Relaxed structures from a DFT study of these cases:
- Sn on Zn's site near the interface of amorphous Al2O3 on amorphous InGaZn4O7
- Sn on Zn's site with added H near the interface of amorphous Al2O3 on amorphous InGaZn4O7

They can include metastable forms and reference structures, such as a clean host or a free molecule. Learned potentials proposed many of the starting structures, and made any amorphous part.

A periodic cell (Al52Ga11HIn11O155SnZn43, charge +1), relaxed in r2SCAN:
274
Lattice="11 0 0 0 11 0 0 0 25.5228" pbc="T T T"
Al 3.624 1.362 0.031
Zn 3.561 4.397 0.05
Zn 0.551 1.339 0.178
O 5.518 3.909 0.179
O 8.549 7.748 0.178
Al 10.677 4.582 0.357
Zn 2.239 6.972 0.387
Zn 10.503 7.899 0.448
Zn 5.083 8.644 0.399
Ga 6.64 0.5 0.522
O 6.99 9.728 0.596
In 7.551 5.814 0.679
O 3.203 8.849 0.796
Zn 8.613 2.314 1.409
O 2.983 5.598 1.442
O 6.005 7.2 1.439
O 3.948 1.885 1.688
O 10.419 1.561 1.811
O 6.876 1.368 2.122
O 7.755 3.983 2.065
O 10.844 4.468 2.147
O 0.874 7.599 2.091
In 7.739 8.446 2.131
In 5.699 3.194 2.27
Zn 4.454 6.513 2.377
Zn 1.348 5.693 2.58
O 8.694 6.597 2.569
Zn 2.361 8.891 2.626
Zn 10.688 10.89 2.748
Ga 3.049 0.956 3.024
O 9.538 9.351 2.956
O 1.66 10.683 3.006
Zn 0.331 2.765 3.159
O 4.867 4.873 3.313
Zn 10.482 7.668 3.513
In 8.95 4.808 3.63
O 3.795 7.905 3.613
O 6.956 9.587 3.662
Zn 6.314 0.615 3.84
O 2.157 2.421 3.797
O 4.397 10.974 3.788
O 5.474 2.5 4.37
O 1.95 5.459 4.441
Zn 5.258 8.957 4.423
Ga 8.657 10.014 4.608
O 10.202 3.358 4.702
In 3.427 3.838 4.653
O 10.291 0.165 4.766
Zn 5.749 5.759 4.804
O 0.942 8.387 4.828
O 9.961 6.314 5.03
Zn 2.616 7.285 5.064
Zn 1.067 10.342 5.068
O 7.679 0.446 5.345
O 7.568 5.011 5.256
O 6.368 7.387 5.548
Zn 4.293 0.546 5.657
In 0.377 4.822 5.738
O 8.926 8.651 5.831
Zn 9.444 1.582 5.883
Ga 8.141 6.851 5.896
O 2.433 0.219 6.13
O 4.665 4.66 6.066
In 6.457 3.244 6.151
O 5.039 9.765 6.184
O 1.835 3.566 6.623
In 10.781 7.962 6.572
O 3.292 7.7 6.813
Zn 6.632 10.805 6.875
O 5.398 1.467 7.001
Zn 1.519 1.633 6.965
O 8.227 2.494 7.111
Zn 5.367 8.152 7.213
Zn 2.867 9.596 7.338
O 0.581 6.16 7.417
O 10.715 1.461 7.572
O 0.85 9.39 7.563
O 8.74 6.837 7.715
Zn 4.725 5.16 7.921
O 6.269 4.042 8.199
Zn 2.324 6.833 8.203
O 6.75 9.623 8.39
Zn 4.243 1.172 8.53
Zn 9.741 2.859 8.523
Ga 2.001 3.813 8.479
O 5.635 6.777 8.52
Zn 0.069 10.81 8.581
Zn 7.041 2.343 8.727
O 2.549 2.074 8.813
Zn 7.334 5.6 8.84
Zn 10.275 5.715 8.925
O 3.856 10.286 8.889
O 3.136 5.128 9.026
In 8.331 8.478 9.057
O 8.841 4.452 9.349
O 0.452 3.997 9.429
O 9.517 10.09 9.616
O 5.731 1.385 9.853
O 2.466 7.616 9.916
O 8.597 2.021 10.047
Zn 5.689 10.229 10.029
O 1.139 10.92 10.234
O 10.467 7.115 10.258
O 7.569 7.073 10.387
Zn 5.585 7.332 10.369
In 2.842 9.587 10.638
Ga 8.549 0.321 10.715
In 2.088 1.677 10.889
Zn 3.512 5.274 10.982
Ga 8.464 3.661 11.096
Ga 1.1 7.232 11.055
O 4.769 8.868 11.228
Ga 5.459 2.477 11.277
O 3.684 3.211 11.278
O 6.645 3.907 11.337
Zn 10.754 9.854 11.321
O 7.168 10.345 11.305
Zn 0.406 4.402 11.385
O 3.488 0.337 11.705
Zn 8.983 6.943 11.721
O 9.607 4.936 11.878
O 4.989 6.176 11.891
O 1.198 8.777 12.04
O 9.733 0.278 12.122
O 0.661 2.619 12.124
O 1.739 5.758 12.068
O 9.384 8.62 12.672
Zn 6.485 5.261 12.814
O 8.483 2.581 12.862
Zn 4.784 7.878 12.944
O 5.67 1.616 13.039
Ga 10.148 1.811 13.002
Zn 7.759 9.663 13.007
Al 4.15 0.589 13.28
Sn 4.171 3.739 13.48
O 7.984 6.285 13.609
Zn 10.99 8.583 13.709
Zn 9.581 5.251 13.84
O 3.146 1.878 13.937
O 3.074 7.561 13.898
Al 1.986 6.161 13.98
Ga 7.156 2.342 14.132
O 6.344 8.431 14.087
Zn 1.339 2.742 14.163
O 2.433 4.456 14.325
O 0.297 6.708 14.35
O 4.215 10.124 14.307
O 0.103 1.244 14.416
O 10.524 3.811 14.502
O 6.498 4.044 14.518
O 7.203 10.751 14.606
O 1.23 9.672 14.775
Al 7.595 7.423 14.946
Al 2.868 9.009 14.903
H 3.659 2.188 15.279
Al 5.777 9.838 15.259
Al 0.337 10.992 15.554
O 7.84 1.912 15.831
O 9.054 7.845 15.86
Al 8.124 0.196 16.032
O 4.099 2.784 15.983
Al 6.159 4.912 16.047
O 9.699 10.422 15.99
O 4.43 5.329 16.089
Al 10.73 3.802 16.211
Al 2.886 4.313 16.221
O 2.003 6.061 16.154
O 6.73 6.548 16.173
Al 0.349 6.718 16.164
O 1.42 3.207 16.349
O 3.238 8.59 16.545
O 5.294 0.164 16.596
O 6.439 8.984 16.698
O 10.248 5.471 16.756
O 0.929 0.508 17.045
Al 9.758 8.959 16.996
O 7.528 4.281 17.055
O 0.392 8.242 17.09
Al 4.758 1.702 17.244
O 9.835 2.903 17.354
Al 7.963 2.586 17.547
Al 3.503 6.316 17.454
Al 1.558 1.96 17.648
Al 8.717 5.41 17.703
O 7.719 0.07 17.779
Al 6.419 7.497 17.777
Al 2.022 8.692 17.812
O 3.069 4.595 18.011
Al 6.087 10.259 18.002
O 3.223 1.514 18.086
O 6.084 2.499 18.125
O 5.045 6.513 18.401
O 7.793 6.643 18.566
O 2.477 7.21 18.617
O 9.479 9.45 18.687
O 2.237 10.027 18.903
O 1.047 2.907 19.036
O 5.907 8.822 19.062
O 8.707 1.943 19.166
Al 10.159 3.077 19.213
O 9.204 4.621 19.242
O 5.131 0.207 19.338
Al 8.927 0.166 19.272
Al 3.346 0.313 19.356
Al 2.497 4.145 19.606
Al 5.741 3.123 19.737
O 6.454 4.713 20.08
O 1.113 5.318 20.072
Al 5.18 5.94 20.074
Al 9.993 8.526 20.091
O 3.959 3.087 20.176
Al 8.136 5.666 20.227
O 0.719 8.406 20.182
O 10.675 0.281 20.28
Al 2.009 6.979 20.33
O 9.295 7.032 20.503
Al 1.174 10.14 20.468
O 3.563 5.574 20.638
Al 5.023 8.641 20.588
O 7.764 10.774 20.583
O 2.443 0.41 20.858
Al 6.138 0.353 20.916
O 10.486 3.05 21.034
O 3.3 8.336 20.992
O 5.968 2.089 21.157
O 5.857 7.16 21.183
Al 0.518 4.418 21.444
Al 10.747 1.436 21.715
O 9.544 9.207 21.684
O 5.279 9.992 21.66
Al 4.335 2.613 21.89
O 2.136 3.806 22.029
O 8.343 5.585 22.076
O 1.821 6.651 22.15
Al 9.026 7.325 22.232
Al 8.409 10.476 22.262
O 0.938 10.087 22.405
Al 3.269 5.342 22.514
Al 2.35 0.325 22.639
O 9.232 1.12 22.552
O 3.988 1.141 22.795
O 4.711 4.09 22.832
Al 2.962 8.069 22.765
O 6.826 0.327 22.985
O 1.076 1.63 22.968
O 10.759 4.862 22.991
O 7.614 7.982 23.004
Al 5.968 7.229 23.094
O 4.207 6.831 23.159
O 10.426 7.513 23.322
O 7.542 3.39 23.407
Al 8.942 4.595 23.367
Al 10.61 9.327 23.417
Al 5.062 10.554 23.404
O 3.255 9.843 23.504
Al 7.888 1.67 23.555
Al 0.81 6.369 23.68
Al 1.645 3.282 23.773
O 8.955 9.957 23.936
Al 6.037 4.237 24.016
O 2.274 5.098 24.096
O 5.739 8.872 24.11
O 6.533 5.899 24.221
O 1.932 7.87 24.246
Al 7.688 8.893 24.578
O 3.034 2.75 24.739
Al 2.117 9.572 25.031
O 5.048 0.41 25.096
O 0.399 3.174 25.108
O 9.062 4.726 25.15
O 0.294 9.548 25.129
O 8.002 1.477 25.278
O 0.338 6.148 25.448
O 2.178 0.334 25.482

A periodic cell (Al52Ga11HIn11O155SnZn43, charge +1), relaxed in r2SCAN:
274
Lattice="11 0 0 0 11 0 0 0 25.5228" pbc="T T T"
O 2.187 0.333 0.01
Al 3.629 1.362 0.058
Zn 3.582 4.406 0.05
Zn 0.556 1.328 0.215
O 5.539 3.919 0.172
O 8.559 7.748 0.174
Al 10.693 4.578 0.361
Zn 2.245 6.988 0.403
Zn 10.515 7.905 0.427
Zn 5.092 8.643 0.403
Ga 6.649 0.505 0.522
O 7.004 9.734 0.598
In 7.557 5.81 0.668
O 3.213 8.853 0.803
Zn 8.621 2.314 1.424
O 2.994 5.602 1.442
O 6.018 7.196 1.437
O 3.959 1.89 1.711
O 10.42 1.558 1.836
O 6.879 1.375 2.126
O 7.758 3.988 2.068
O 0.881 7.605 2.073
In 7.749 8.447 2.131
O 10.853 4.471 2.15
In 5.701 3.198 2.278
Zn 4.464 6.517 2.381
Zn 1.356 5.698 2.58
O 8.715 6.604 2.569
Zn 2.359 8.903 2.642
Zn 10.714 10.895 2.8
Ga 3.05 0.955 3.048
O 9.539 9.36 2.963
O 1.67 10.686 3.038
Zn 0.335 2.773 3.168
O 4.873 4.876 3.322
Zn 10.482 7.669 3.497
In 8.949 4.816 3.636
O 3.799 7.905 3.616
O 6.955 9.576 3.665
Zn 6.323 0.608 3.836
O 2.159 2.431 3.805
O 4.411 10.973 3.794
O 5.459 2.498 4.394
O 1.948 5.462 4.442
Zn 5.247 8.974 4.432
Ga 8.655 10.009 4.614
O 10.198 3.365 4.707
In 3.427 3.846 4.66
O 10.286 0.16 4.793
Zn 5.736 5.772 4.82
O 0.938 8.373 4.805
O 9.957 6.313 5.042
Zn 2.613 7.289 5.063
Zn 1.039 10.324 5.197
O 7.67 0.439 5.348
O 7.56 5.021 5.26
O 6.36 7.397 5.563
Zn 4.325 0.584 5.657
In 0.376 4.826 5.745
O 8.919 8.648 5.839
Zn 9.432 1.591 5.881
Ga 8.131 6.856 5.905
O 2.471 0.273 6.138
O 4.652 4.675 6.083
In 6.45 3.26 6.162
O 5.022 9.776 6.201
O 1.843 3.595 6.64
In 10.78 7.948 6.556
O 3.278 7.718 6.815
Zn 6.633 10.799 6.885
O 5.418 1.471 7.042
Zn 1.525 1.664 6.969
O 8.203 2.489 7.111
Zn 5.363 8.152 7.22
Zn 2.898 9.624 7.334
O 0.577 6.171 7.43
O 0.823 9.505 7.393
O 10.714 1.504 7.554
O 8.724 6.839 7.726
Zn 4.69 5.138 7.955
O 6.243 4.035 8.212
Zn 2.349 6.812 8.203
O 6.743 9.613 8.398
Zn 4.223 1.187 8.544
Zn 9.697 2.875 8.501
Ga 1.983 3.834 8.499
O 5.6 6.769 8.527
Zn 0.053 10.838 8.541
Zn 6.977 2.317 8.733
O 2.547 2.106 8.842
Zn 7.301 5.609 8.839
Zn 10.239 5.718 8.924
O 3.866 10.299 8.909
O 3.119 5.131 9.097
In 8.33 8.481 9.072
O 8.798 4.456 9.338
O 0.413 4.004 9.413
O 9.517 10.106 9.599
O 5.675 1.383 9.908
O 2.386 7.702 9.857
O 8.557 2.016 10.016
Zn 5.697 10.236 10.035
O 1.161 10.936 10.164
O 10.422 7.118 10.264
O 7.531 7.086 10.394
Zn 5.537 7.314 10.375
Ga 8.574 0.341 10.743
In 2.847 9.606 10.652
In 2.073 1.681 10.91
Ga 1.076 7.247 11.026
Ga 8.409 3.63 11.072
Zn 3.488 5.156 11.112
O 4.77 8.874 11.25
Ga 5.393 2.469 11.342
Zn 10.787 9.901 11.255
O 7.177 10.373 11.311
O 3.652 3.176 11.398
O 6.601 3.878 11.351
Zn 0.388 4.391 11.358
Zn 8.943 6.955 11.721
O 3.361 0.307 11.843
O 9.569 4.881 11.837
O 4.949 6.169 11.906
O 1.692 5.769 12.036
O 1.184 8.798 12.014
O 9.828 0.338 12.076
O 0.682 2.644 12.158
O 9.359 8.648 12.653
O 8.41 2.447 12.834
Zn 6.424 5.23 12.8
Ga 10.149 1.871 13.043
Zn 4.744 7.86 12.955
Zn 7.712 9.6 12.975
O 5.603 1.543 13.082
Al 4.054 0.559 13.403
O 7.968 6.268 13.585
Zn 10.994 8.669 13.635
Zn 9.676 5.312 13.735
Sn 4.262 3.59 13.85
O 3.01 7.546 13.866
Al 1.885 6.165 13.957
Ga 7.153 2.006 14.115
O 6.369 8.426 14.105
O 3.183 1.85 14.178
Zn 1.407 2.67 14.165
O 0.131 6.72 14.162
O 2.43 4.466 14.274
O 0.124 1.197 14.407
O 10.393 3.714 14.427
O 4.199 10.051 14.38
O 6.867 4.022 14.544
O 7.203 10.824 14.57
H 7.79 4.205 14.78
O 1.234 9.618 14.845
Al 7.571 7.336 14.969
Al 2.862 8.918 14.955
Al 5.804 9.826 15.257
Al 0.33 10.97 15.574
O 7.873 1.875 15.86
O 9.118 7.745 15.866
O 4.883 3.151 15.971
O 4.263 5.566 15.989
O 1.696 6.136 15.955
Al 0.019 6.806 16.005
O 9.68 10.367 15.983
Al 8.124 0.165 16.069
Al 10.667 3.771 16.133
Al 2.648 4.615 16.166
Al 5.928 4.746 16.156
O 6.699 6.417 16.174
O 1.404 3.271 16.28
O 5.358 0.146 16.577
O 10.105 5.418 16.63
O 3.228 8.395 16.595
O 6.547 8.962 16.672
O 0.89 0.568 17.045
Al 9.71 8.944 17.036
Al 4.891 1.793 17.085
O 7.428 4.209 17.121
O 0.328 8.226 17.097
O 9.831 2.898 17.339
Al 3.568 6.506 17.431
Al 1.615 2.012 17.55
Al 7.963 2.535 17.596
Al 8.652 5.337 17.679
O 7.742 0.048 17.808
Al 6.455 7.457 17.763
Al 1.938 8.644 17.839
O 3.312 1.56 17.89
O 2.993 4.74 17.912
Al 6.103 10.257 18.017
O 6.164 2.353 18.228
O 5.09 6.468 18.392
O 7.827 6.629 18.553
O 2.483 7.211 18.648
O 9.459 9.437 18.714
O 2.236 10.059 18.815
O 1.113 2.926 18.965
O 5.895 8.787 19.02
Al 3.349 0.371 19.238
O 8.77 1.925 19.183
Al 10.21 3.068 19.182
O 9.23 4.604 19.222
O 5.107 0.143 19.349
Al 8.946 0.158 19.306
Al 2.508 4.19 19.506
Al 5.761 3.109 19.751
O 3.956 3.121 20.094
O 6.483 4.705 20.088
O 1.141 5.302 20.087
Al 5.212 5.936 20.087
O 0.744 8.42 20.131
Al 10.015 8.523 20.103
Al 8.183 5.649 20.224
O 10.685 0.263 20.27
Al 2.036 6.969 20.349
Al 1.205 10.155 20.417
O 9.317 7.03 20.505
O 3.583 5.592 20.63
Al 5.023 8.659 20.573
O 7.746 10.78 20.592
O 2.464 0.437 20.782
Al 6.109 0.358 20.916
O 10.56 3.021 20.996
O 3.3 8.355 20.991
O 5.91 2.085 21.173
O 5.866 7.179 21.175
Al 0.587 4.371 21.451
Al 10.76 1.415 21.709
O 9.557 9.213 21.684
O 5.296 9.981 21.678
Al 4.244 2.65 21.857
O 2.215 3.759 22.049
O 8.379 5.573 22.076
O 1.839 6.647 22.153
Al 9.039 7.315 22.235
Al 8.4 10.472 22.266
O 0.967 10.082 22.356
O 9.238 1.119 22.54
Al 3.3 5.348 22.521
Al 2.368 0.323 22.584
O 3.973 1.153 22.77
O 4.727 4.103 22.811
Al 2.975 8.084 22.768
O 6.832 0.33 23.003
O 1.089 1.615 22.959
O 10.801 4.823 22.985
O 7.629 7.986 22.999
Al 5.98 7.242 23.09
O 4.221 6.845 23.153
O 10.45 7.507 23.308
O 7.563 3.387 23.4
Al 8.973 4.579 23.366
Al 10.628 9.33 23.39
Al 5.069 10.566 23.41
O 3.261 9.857 23.506
Al 7.902 1.667 23.561
Al 0.835 6.362 23.682
Al 1.665 3.266 23.793
O 8.969 9.956 23.932
Al 6.052 4.235 23.998
O 2.292 5.095 24.094
O 5.753 8.875 24.116
O 6.545 5.901 24.204
O 1.949 7.872 24.248
Al 7.699 8.898 24.579
O 3.056 2.748 24.755
Al 2.131 9.583 25.036
O 5.052 0.42 25.099
O 0.416 3.161 25.123
O 9.081 4.724 25.146
O 0.309 9.557 25.099
O 8.017 1.482 25.285
O 0.349 6.144 25.442

A periodic cell (Al52Ga11HIn11O155SnZn43, charge +1), relaxed in r2SCAN:
274
Lattice="11 0 0 0 11 0 0 0 25.5228" pbc="T T T"
O 2.188 0.342 0
Al 3.629 1.371 0.047
Zn 3.584 4.418 0.049
Zn 0.548 1.331 0.174
O 5.536 3.923 0.172
O 8.551 7.753 0.173
Al 10.683 4.588 0.358
Zn 2.243 6.982 0.381
Zn 10.508 7.914 0.414
Zn 5.088 8.647 0.393
Ga 6.648 0.509 0.521
O 7.002 9.738 0.593
In 7.547 5.816 0.665
O 3.211 8.855 0.795
Zn 8.613 2.317 1.414
O 2.984 5.609 1.438
O 6.006 7.201 1.44
O 3.954 1.887 1.705
O 10.414 1.555 1.808
O 6.879 1.368 2.128
O 7.749 3.99 2.053
O 10.842 4.47 2.149
O 0.875 7.602 2.071
In 7.737 8.447 2.124
In 5.698 3.195 2.268
Zn 4.453 6.517 2.378
Zn 1.351 5.695 2.573
O 8.701 6.6 2.574
Zn 2.356 8.893 2.618
Zn 10.668 10.886 2.749
Ga 3.037 0.947 3.024
O 9.525 9.341 2.961
O 1.644 10.676 3.009
Zn 0.321 2.759 3.15
O 4.839 4.865 3.308
Zn 10.461 7.642 3.472
In 8.934 4.799 3.622
O 3.78 7.901 3.615
O 6.946 9.581 3.657
Zn 6.292 0.621 3.848
O 2.139 2.406 3.802
O 4.381 10.967 3.797
O 5.478 2.509 4.359
O 1.932 5.443 4.438
Zn 5.26 8.937 4.415
Ga 8.635 9.994 4.617
O 10.172 3.337 4.69
In 3.412 3.818 4.655
O 10.259 0.147 4.763
Zn 5.72 5.727 4.801
O 0.907 8.355 4.804
O 9.94 6.295 5.035
Zn 2.589 7.275 5.048
Zn 1.023 10.307 5.058
O 7.545 4.989 5.246
O 7.659 0.435 5.351
O 6.326 7.359 5.538
Zn 4.239 0.473 5.675
In 0.357 4.787 5.727
Zn 9.396 1.579 5.868
Ga 8.097 6.817 5.879
O 8.873 8.629 5.859
O 2.381 0.162 6.139
O 4.638 4.643 6.082
In 6.422 3.223 6.164
O 5.056 9.733 6.184
In 10.748 7.899 6.534
O 1.814 3.541 6.61
O 3.218 7.701 6.815
Zn 1.479 1.606 6.944
Zn 6.604 10.809 6.88
O 5.343 1.45 6.971
O 8.178 2.475 7.132
Zn 5.259 8.104 7.182
O 0.544 6.109 7.42
Zn 2.744 9.573 7.394
O 10.66 1.458 7.528
O 0.744 9.36 7.534
O 8.682 6.766 7.699
Zn 4.686 5.128 7.951
O 6.237 4.026 8.219
Zn 2.304 6.756 8.197
O 6.726 9.698 8.447
Zn 4.222 1.152 8.519
Zn 9.7 2.835 8.526
Ga 1.991 3.774 8.472
O 5.582 6.776 8.515
Zn 10.941 10.793 8.51
O 2.505 2.017 8.747
Zn 7.011 2.33 8.766
Zn 7.299 5.565 8.863
Zn 10.25 5.668 8.927
In 8.25 8.431 8.945
O 3.808 10.269 8.894
O 3.104 5.085 9.063
O 0.431 3.917 9.427
O 8.816 4.424 9.388
O 9.406 10.034 9.602
O 5.681 1.376 9.85
O 2.43 7.591 9.882
Zn 5.669 10.218 10.048
O 8.586 1.987 10.068
O 1.045 10.881 10.109
O 10.465 7.068 10.25
O 7.513 7.08 10.357
Zn 5.496 7.286 10.377
In 2.776 9.533 10.607
Ga 8.528 0.287 10.732
In 2.012 1.619 10.811
Ga 8.458 3.622 11.143
Zn 3.495 5.076 11.125
Ga 1.107 7.15 11.051
O 3.59 3.103 11.194
O 4.751 8.872 11.238
Zn 10.725 9.736 11.186
Ga 5.35 2.499 11.286
O 6.633 3.858 11.363
Zn 0.41 4.356 11.361
O 7.087 10.499 11.486
Zn 8.944 6.955 11.656
O 3.04 0.161 11.875
O 9.632 4.918 11.888
O 4.941 6.126 11.922
O 1.167 8.718 11.995
O 9.802 0.206 12.062
O 1.725 5.695 12.083
O 0.734 2.618 12.191
H 6.215 0.469 12.277
O 9.409 8.617 12.618
O 5.51 1.109 12.664
Zn 6.476 5.272 12.794
Ga 10.234 1.718 12.904
O 8.582 2.543 12.857
Zn 4.773 7.856 12.97
Zn 7.821 9.611 13.087
Al 3.973 0.376 13.289
O 7.993 6.363 13.531
Zn 9.74 5.537 13.747
Zn 0.029 8.621 13.651
Sn 4.478 3.364 13.889
O 3.032 7.533 13.869
Al 2.032 6.084 14.007
O 6.336 8.38 14.117
O 3.277 1.687 14.173
Zn 1.578 2.597 14.17
O 2.635 4.389 14.266
O 0.27 6.681 14.281
O 4.208 9.975 14.355
O 0.088 1.364 14.456
Ga 8.181 3.166 14.57
O 6.688 4.244 14.562
O 7.255 10.66 14.652
O 9.899 3.917 14.76
O 1.247 9.683 14.775
Al 2.856 8.919 14.943
Al 7.603 7.386 14.956
Al 5.802 9.818 15.271
Al 0.355 0.033 15.538
O 9.117 7.859 15.809
O 7.961 1.958 15.932
Al 8.135 0.236 16.026
O 4.541 3.206 16.013
O 4.416 5.649 16.003
O 1.908 6.056 16.007
O 9.726 10.465 15.988
Al 6.073 4.929 16.138
Al 0.276 6.782 16.123
O 1.44 3.298 16.241
Al 2.969 4.446 16.171
Al 10.739 3.896 16.294
O 6.865 6.514 16.272
O 5.34 0.204 16.562
O 3.205 8.432 16.589
O 6.395 8.97 16.73
O 10.26 5.549 16.855
O 0.976 0.574 17.002
Al 9.757 8.999 16.98
Al 4.848 1.819 17.083
O 7.513 4.257 17.107
O 0.393 8.29 17.067
O 9.902 2.938 17.419
Al 3.537 6.518 17.389
Al 1.613 2.039 17.551
Al 7.992 2.583 17.659
Al 8.677 5.433 17.729
O 7.739 0.068 17.78
Al 6.454 7.528 17.832
O 3.3 1.602 17.934
O 3.097 4.722 17.936
Al 1.977 8.703 17.865
Al 6.084 10.298 18.004
O 6.145 2.439 18.181
O 5.057 6.566 18.413
O 7.801 6.662 18.648
O 2.452 7.217 18.628
O 9.482 9.443 18.684
O 2.263 10.1 18.852
O 1.125 2.956 18.97
O 5.952 8.863 19.095
O 8.764 1.936 19.21
Al 10.213 3.094 19.227
O 5.114 0.21 19.343
Al 8.938 0.159 19.283
Al 3.354 0.428 19.276
O 9.194 4.611 19.263
Al 2.526 4.202 19.512
Al 5.738 3.127 19.743
O 3.945 3.111 20.128
O 6.451 4.72 20.09
O 1.144 5.315 20.076
Al 5.194 5.963 20.076
O 0.751 8.448 20.129
Al 10.018 8.528 20.09
O 10.69 0.283 20.268
Al 8.16 5.672 20.257
Al 2.032 6.982 20.34
Al 1.205 10.181 20.43
O 9.369 7.017 20.527
O 3.575 5.598 20.635
Al 5.031 8.673 20.593
O 7.756 10.793 20.588
O 2.458 0.47 20.813
Al 6.12 0.371 20.903
O 10.571 3.038 21.021
O 3.303 8.359 20.991
O 5.926 2.1 21.169
O 5.859 7.184 21.191
Al 0.586 4.406 21.455
Al 10.768 1.424 21.718
O 9.555 9.221 21.675
O 5.283 10.014 21.677
Al 4.273 2.65 21.873
O 2.195 3.788 22.064
O 8.348 5.604 22.096
O 1.828 6.66 22.15
Al 9.044 7.34 22.239
Al 8.405 10.486 22.259
O 0.958 10.106 22.369
O 9.243 1.131 22.545
Al 3.292 5.358 22.523
Al 2.368 0.341 22.607
O 3.979 1.168 22.797
O 4.722 4.111 22.823
Al 2.97 8.091 22.765
O 6.837 0.34 23.002
O 1.087 1.628 22.983
O 10.783 4.86 22.981
O 7.625 8.001 22.999
Al 5.976 7.248 23.091
O 4.212 6.854 23.162
O 10.442 7.532 23.328
O 7.561 3.4 23.4
Al 8.964 4.6 23.366
Al 10.626 9.35 23.397
Al 5.071 10.581 23.409
O 3.258 9.866 23.505
Al 7.901 1.679 23.556
Al 0.823 6.378 23.679
Al 1.663 3.284 23.796
O 8.969 9.968 23.93
Al 6.05 4.245 24.001
O 2.286 5.117 24.104
O 5.748 8.886 24.111
O 6.533 5.913 24.215
O 1.937 7.888 24.243
Al 7.697 8.909 24.574
O 3.047 2.764 24.764
Al 2.129 9.591 25.033
O 5.053 0.424 25.101
O 0.405 3.177 25.116
O 9.072 4.736 25.146
O 0.305 9.577 25.111
O 8.011 1.489 25.28
O 0.341 6.153 25.442
